Relaxed structures: In0.3125Ga0.6875Sb/In0.375Al0.625As0.625Sb0.375 on In0.125Al0.875Sb(001)

Each layer is strained to the substrate's lattice, and an alloy is one quasirandom cell.

Bulk In0.375Al0.625As0.625Sb0.375, strained in its (001) plane (10 Al, 10 As, 6 In and 6 Sb atoms), relaxed in r2SCAN+rVV10:
32
Lattice="8.7823 0 0 0 8.7823 0 0 0 11.5212" pbc="T T T"
Al 4.365 8.775 0.513
Al 4.475 4.408 0.606
Al 8.684 4.512 0.642
In 0.048 8.658 0.553
As 6.581 4.439 1.939
Sb 2.183 4.424 2.096
Sb 6.501 8.757 2.057
Sb 2.298 8.745 2.219
In 6.651 2.338 3.526
Al 2.106 2.232 3.637
In 6.547 6.457 3.634
Al 2.225 6.536 3.746
As 0.052 2.23 5.032
As 0.062 6.556 5.029
Sb 4.332 2.319 5.114
As 4.32 6.435 5.116
In 4.467 8.669 6.527
In 8.708 8.779 6.5
In 0.023 4.4 6.593
Al 4.382 4.499 6.641
As 2.317 4.428 8.031
As 6.477 4.421 8
Sb 2.2 8.765 8.14
As 6.579 8.751 8.101
Al 6.457 2.222 9.289
Al 2.342 2.35 9.391
Al 6.557 6.551 9.372
Al 2.221 6.444 9.472
As 8.758 6.439 10.627
Sb 8.766 2.315 10.662
As 4.421 2.232 10.773
As 4.409 6.557 10.76

A superlattice of the two layers (15 Al, 14 As, 15 Ga, 18 In and 34 Sb atoms), relaxed in r2SCAN:
96
Lattice="8.7823 0 0 0 8.7823 0 0 0 36.1202" pbc="T T T"
In 0.063 8.766 0.733
In 0.075 4.421 0.785
In 4.343 8.69 0.848
Ga 4.318 4.502 0.933
Sb 6.534 4.499 2.352
Sb 6.625 8.685 2.409
Sb 2.17 0 2.581
Sb 2.245 4.415 2.56
In 6.581 2.215 3.959
Ga 6.605 6.576 3.967
Ga 2.204 2.209 4.052
Ga 2.182 6.593 4.071
Sb 4.43 6.593 5.498
Sb 8.746 6.581 5.532
Sb 0.063 2.204 5.602
Sb 4.33 2.194 5.607
Ga 4.405 4.426 7.038
Ga 4.406 8.75 7.046
Ga 8.767 4.416 7.058
Ga 8.766 8.759 7.066
Sb 2.199 4.481 8.497
Sb 2.21 8.686 8.518
Sb 6.568 0.003 8.592
Sb 6.581 4.39 8.574
In 2.209 2.204 10.105
Ga 6.564 2.206 10.101
Ga 2.212 6.57 10.077
Ga 6.569 6.577 10.09
Sb 0.014 6.588 11.536
Sb 4.375 6.517 11.608
Sb 8.683 2.185 11.658
Sb 4.481 2.272 11.722
Ga 4.399 4.431 13.235
In 8.774 4.43 13.29
In 0.011 8.733 13.312
In 4.379 8.748 13.296
Sb 2.31 4.389 14.861
Sb 6.469 4.496 14.855
Sb 2.204 0.004 15.04
Sb 6.576 8.662 14.976
Ga 2.242 6.525 16.442
In 6.548 2.22 16.474
Ga 2.239 2.259 16.461
Ga 6.527 6.544 16.506
Sb 0.011 6.453 17.881
Sb 0.1 2.304 17.999
Sb 4.292 2.21 18.123
Sb 4.362 6.557 18.055
In 0.081 8.724 19.486
Al 4.432 4.398 19.638
Al 8.733 4.424 19.578
Al 4.315 8.76 19.568
As 6.607 4.409 20.868
Sb 6.527 8.764 20.997
Sb 2.162 4.419 21.119
Sb 2.257 8.737 21.25
In 6.65 2.331 22.493
Al 2.096 2.228 22.644
In 6.578 6.448 22.558
Al 2.199 6.529 22.75
As 0.039 2.228 24.012
As 4.341 6.425 24.045
As 0.048 6.551 24.013
Sb 4.337 2.317 24.08
In 4.474 8.654 25.464
In 8.704 8.777 25.465
In 0.015 4.396 25.559
Al 4.39 4.504 25.587
As 6.475 4.423 26.946
As 2.322 4.433 26.967
As 6.575 8.75 27.044
Sb 2.209 8.763 27.079
Al 6.458 2.222 28.212
Al 2.345 2.355 28.318
Al 6.559 6.554 28.3
Al 2.224 6.444 28.405
As 8.756 6.443 29.546
Sb 8.763 2.318 29.577
As 4.43 2.237 29.681
As 4.418 6.557 29.673
Al 4.376 8.781 30.919
Al 4.494 4.409 31.026
In 0.049 8.662 30.987
Al 8.672 4.515 31.072
As 6.578 4.445 32.391
Sb 2.196 4.425 32.469
Sb 6.493 8.764 32.476
Sb 2.322 8.758 32.609
Al 2.123 2.249 34.007
In 6.648 2.329 33.964
Al 2.242 6.534 34.094
In 6.521 6.482 34.073
As 0.093 2.225 35.4
As 0.107 6.57 35.358
Sb 4.306 2.334 35.534
As 4.267 6.458 35.538
